Relaxed surfaces of Er2Y2Fe2NiCuC4 (P-4m2)

Miller indices refer to the conventional cell with roughly a = 7.3 Å, c = 6.8 Å. A slab's termination, or an adsorbate's site, needn't be the most stable one. Unless it was free, the lattice is the bulk crystal's, which may come from another functional.

A (101) slab (24 C, 6 Cu, 12 Er, 12 Fe, 6 Ni and 12 Y atoms, net moment 0.2 μB), relaxed in r2SCAN with the first 24 atoms held:
72
Lattice="7.3321 0 0 0 10.0207 0 0 0 29.0557" pbc="T T F"
Cu 0 3.106 12.649
Ni 3.666 3.105 12.648
Er 1.837 0.635 12.68
Er 5.495 0.635 12.68
Y 1.841 5.636 12.688
Y 5.491 5.636 12.688
Fe 0 8.167 12.703
C 1.813 8.167 12.704
Cu 3.666 8.179 12.717
C 5.519 8.167 12.704
C 0 1.762 13.925
C 3.666 1.774 13.907
Fe 0 0.436 15.162
Fe 3.666 0.432 15.158
Y 1.841 2.966 15.176
Y 5.491 2.966 15.176
Fe 0 5.488 15.206
C 1.834 5.488 15.206
Ni 3.666 5.498 15.217
C 5.498 5.488 15.206
Er 1.837 7.967 15.185
Er 5.495 7.967 15.185
C 0 9.13 16.397
C 3.666 9.111 16.408
Y 1.832 1.016 7.738
Y 5.5 1.017 7.739
Fe 0 3.545 7.843
C 1.805 3.542 7.761
C 5.527 3.542 7.761
Cu 3.666 3.572 7.834
Er 1.826 5.994 7.772
Er 5.505 5.994 7.772
Cu -0.001 8.78 7.873
Ni 3.666 8.682 7.973
C 0 7.101 8.801
C 3.666 7.107 8.874
Ni 3.666 0.758 10.079
Fe 0.001 5.783 10.127
Fe 3.666 5.76 10.136
Fe 0 0.801 10.165
C 1.83 0.823 10.179
C 5.502 0.823 10.18
Er 1.832 3.301 10.226
Er 5.499 3.301 10.226
Y 1.821 8.326 10.186
Y 5.511 8.326 10.186
C 0 4.481 11.404
C 3.666 4.452 11.421
Y 5.492 0.282 17.64
C 5.519 2.785 17.634
Y 1.831 0.265 17.654
C 1.759 2.761 17.65
Fe 7.307 2.782 17.671
Er 5.525 5.317 17.691
Cu 0.049 7.765 17.677
Ni 3.633 7.816 17.662
Cu 3.643 2.824 17.791
Er 1.895 5.258 17.807
C 3.739 6.655 19.017
C 0.019 6.472 19.051
C 3.551 3.847 19.589
C 1.826 0.088 20.138
Fe 7.322 0.137 20.071
Ni 3.657 0.151 20.051
C 5.488 0.209 20.121
Er 5.504 2.62 20.136
Fe 4.172 5.369 20.096
Er 1.738 2.557 20.172
Y 1.843 7.68 20.225
Y 5.518 7.858 20.222
Fe 6.72 5.324 20.294
C 7.293 3.904 20.953

A (102) slab (32 C, 8 Cu, 16 Er, 16 Fe, 8 Ni and 16 Y atoms, net moment 2.6 μB), relaxed in r2SCAN with the first 30 atoms held:
96
Lattice="7.3321 0 0 0 16.177 0 0 0 27.685" pbc="T T F"
Y 1.841 2.657 12.301
Y 5.491 2.657 12.301
Er 1.837 10.749 12.299
Er 5.495 10.749 12.299
C 0 14.767 12.28
C 3.666 14.784 12.267
Fe 0 13.124 13.046
Fe 3.666 13.122 13.041
Fe 0 5.059 13.096
C 1.813 5.059 13.097
Cu 3.666 5.067 13.113
C 5.519 5.059 13.097
Er 1.837 7.434 13.843
Er 5.495 7.434 13.843
C 0 11.48 13.811
C 3.666 11.459 13.816
Y 1.841 15.526 13.842
Y 5.491 15.526 13.842
Fe 0 1.738 14.649
C 1.834 1.738 14.649
C 5.498 1.738 14.649
Cu 0 9.793 14.577
Ni 3.666 9.792 14.576
Ni 3.666 1.744 14.663
Er 1.837 4.102 15.395
Er 5.495 4.102 15.395
C 0 8.12 15.376
C 3.666 8.138 15.363
Y 1.841 12.187 15.397
Y 5.491 12.187 15.397
Er 1.866 4.863 7.787
Y 1.88 12.888 7.852
C 5.45 15.187 8.538
C 1.803 15.06 8.584
Fe 7.269 15.057 8.555
Cu 0.112 7.13 8.741
Ni 3.654 15.122 8.671
Ni 3.529 7.023 8.791
Er 1.844 1.203 9.237
Er 5.485 1.283 9.225
C 0.152 5.283 9.206
C 3.6 5.267 9.233
Y 5.518 9.293 9.232
Y 1.838 9.288 9.287
Fe 0.112 3.602 9.884
Fe 3.584 3.587 9.893
Fe 0.001 11.692 9.944
C 1.845 11.712 9.909
C 5.545 11.622 10.004
Cu 3.7 11.67 10.015
Y 5.537 5.923 10.634
C 3.66 1.932 10.695
C 7.33 1.945 10.678
Er 5.485 14.024 10.656
Y 1.852 6.015 10.842
Er 1.828 14.085 10.837
Ni 3.665 0.26 11.462
Cu 7.315 0.261 11.474
Ni 3.673 8.389 11.454
C 5.501 8.371 11.517
Fe 7.326 8.385 11.508
C 1.829 8.422 11.565
Fe 0.023 6.438 16.175
Fe 3.647 6.453 16.178
C 5.54 14.547 16.184
Fe 0.087 14.671 16.381
Cu 3.579 14.655 16.378
Er 5.455 0.764 16.83
Y 5.511 8.85 16.841
Er 1.828 1.403 16.992
C 3.696 4.749 17.019
C 7.307 4.731 17.04
Y 1.845 8.897 17.026
C 1.849 15.087 17.302
C 5.522 11.226 17.746
C 1.861 11.3 17.732
Ni 3.878 3.075 17.838
Fe 0.039 11.259 17.796
Ni 3.676 11.29 17.771
Cu 7.047 3.032 17.853
Y 5.5 5.588 18.445
C 7.198 1.229 18.493
C 3.741 1.306 18.496
Y 1.821 5.431 18.463
Er 5.52 13.609 18.462
Fe 0.493 15.763 18.526
Fe 3.143 15.807 18.54
Er 1.848 13.298 19.042
Cu 3.637 7.818 19.136
C 1.794 7.715 19.199
Fe 0.018 7.858 19.15
C 5.506 7.941 19.181
C 3.891 14.807 19.698
C 7.158 14.792 19.72
Er 5.496 10.166 19.793
Y 5.488 0.425 20.093

A (201) slab (32 C, 8 Cu, 16 Er, 16 Fe, 8 Ni and 16 Y atoms, net moment 2.7 μB), relaxed in r2SCAN with the first 40 atoms held:
96
Lattice="7.3321 0 0 0 15.5042 0 0 0 27.4041" pbc="T T F"
Fe 0 2.809 11.707
C 1.834 2.809 11.707
Ni 3.666 2.822 11.714
C 5.498 2.809 11.707
C 0 6.64 11.66
C 3.666 6.626 11.677
Fe 0 10.556 11.705
C 1.813 10.557 11.705
Cu 3.666 10.573 11.714
C 5.519 10.557 11.705
C 0 14.373 11.696
C 3.666 14.38 11.675
Y 1.841 0.412 12.492
Y 5.491 0.412 12.492
Y 1.841 8.157 12.506
Y 5.491 8.157 12.506
Cu 0 5.748 13.285
Ni 3.666 5.747 13.284
Fe 0 13.517 13.294
Fe 3.666 13.512 13.291
Er 1.837 3.42 14.11
Er 5.495 3.42 14.11
Er 1.837 11.168 14.118
Er 5.495 11.168 14.118
Fe 0 1.071 14.935
C 1.813 1.072 14.935
Cu 3.666 1.087 14.944
C 5.519 1.072 14.935
C 0 4.888 14.926
C 3.666 4.894 14.905
Fe 0 8.828 14.938
C 1.834 8.827 14.937
Ni 3.666 8.841 14.945
C 5.498 8.827 14.937
C 3.666 12.645 14.907
C 0 12.659 14.891
Y 1.841 6.431 15.722
Y 5.491 6.431 15.722
Y 1.841 14.175 15.737
Y 5.491 14.175 15.737
Er 1.81 6.948 7.814
Er 5.522 6.948 7.814
Er 1.829 14.71 7.826
Er 5.504 14.71 7.826
C 0 0.638 8.343
C 0 8.389 8.349
C 3.666 0.596 8.445
C 3.666 8.348 8.407
C 1.807 4.634 8.52
C 5.526 4.634 8.52
C 1.836 12.408 8.529
C 5.496 12.408 8.529
Fe 0 4.664 8.579
Cu 3.666 4.686 8.576
Fe 0 12.413 8.566
Ni 3.666 12.442 8.617
Y 1.821 9.969 9.143
Y 5.511 9.969 9.143
Y 1.809 2.186 9.186
Y 5.524 2.186 9.186
Fe 0 7.544 10.049
Fe 3.666 7.518 10.063
Cu 0 15.271 10.061
Ni 3.666 15.252 10.079
Er 1.829 5.159 10.924
Er 5.503 5.159 10.924
Er 1.833 12.911 10.91
Er 5.499 12.911 10.91
Fe 3.666 4.082 16.547
Fe 0 4.032 16.566
Cu 0 11.787 16.55
Ni 3.666 11.837 16.553
Er 1.833 1.676 17.303
Er 5.499 1.676 17.303
Er 1.843 9.45 17.281
Er 5.489 9.45 17.281
Ni 3.666 14.87 18.138
C 3.666 3.234 18.184
C 1.812 7.121 18.193
Cu 3.666 7.147 18.181
C 5.52 7.121 18.193
C 3.666 10.958 18.212
C 1.835 14.85 18.199
C 5.497 14.85 18.199
C 0 3.228 18.306
Fe 0 7.223 18.302
C 0 10.969 18.297
Fe 0 14.916 18.282
Y 1.816 4.727 18.853
Y 5.516 4.727 18.853
Y 1.846 12.466 18.874
Y 5.486 12.466 18.874
Ni 3.666 1.8 19.246
Cu 0 1.642 19.366
Fe 0 9.566 19.47
Fe 3.666 9.731 19.515

A (001) slab (16 C, 4 Cu, 8 Er, 8 Fe, 4 Ni and 8 Y atoms), relaxed in r2SCAN:
48
Lattice="7.3321 0 0 0 7.3321 0 0 0 28.9608" pbc="T T F"
Y 5.433 2.013 7.909
Y 1.899 5.319 7.909
Fe 0 0 9.345
Fe 3.666 0 9.339
C 3.699 1.835 9.435
C 7.158 1.824 9.419
C 0.174 5.508 9.419
C 3.633 5.497 9.435
Cu 0 3.666 9.496
Ni 3.666 3.666 9.463
Er 1.789 1.838 10.942
Er 5.543 5.494 10.942
Er 5.464 1.81 11.163
Er 1.868 5.522 11.163
C 1.835 3.644 12.726
Fe 0 3.666 12.738
Ni 3.666 3.666 12.72
C 5.497 3.688 12.726
Fe 0 0 12.78
C 1.813 0.032 12.751
Cu 3.666 0 12.764
C 5.519 7.3 12.751
Y 1.848 1.846 14.449
Y 5.484 5.487 14.449
Y 5.486 1.847 14.513
Y 1.846 5.485 14.513
Fe 0 0 16.181
Fe 3.666 0 16.225
C 3.688 1.835 16.237
C 7.3 1.813 16.211
Cu 0 3.666 16.198
Ni 3.666 3.666 16.243
C 0.032 5.519 16.211
C 3.645 5.497 16.237
Er 1.809 1.868 17.799
Er 5.523 5.464 17.799
Er 5.493 1.789 18.02
Er 1.839 5.543 18.02
Cu 3.666 0 19.466
C 1.824 0.174 19.543
C 1.835 3.633 19.526
Ni 3.666 3.666 19.499
C 5.497 3.699 19.526
C 5.508 7.158 19.543
Fe 0 0 19.618
Fe 0 3.666 19.623
Y 2.013 1.899 21.053
Y 5.319 5.433 21.053
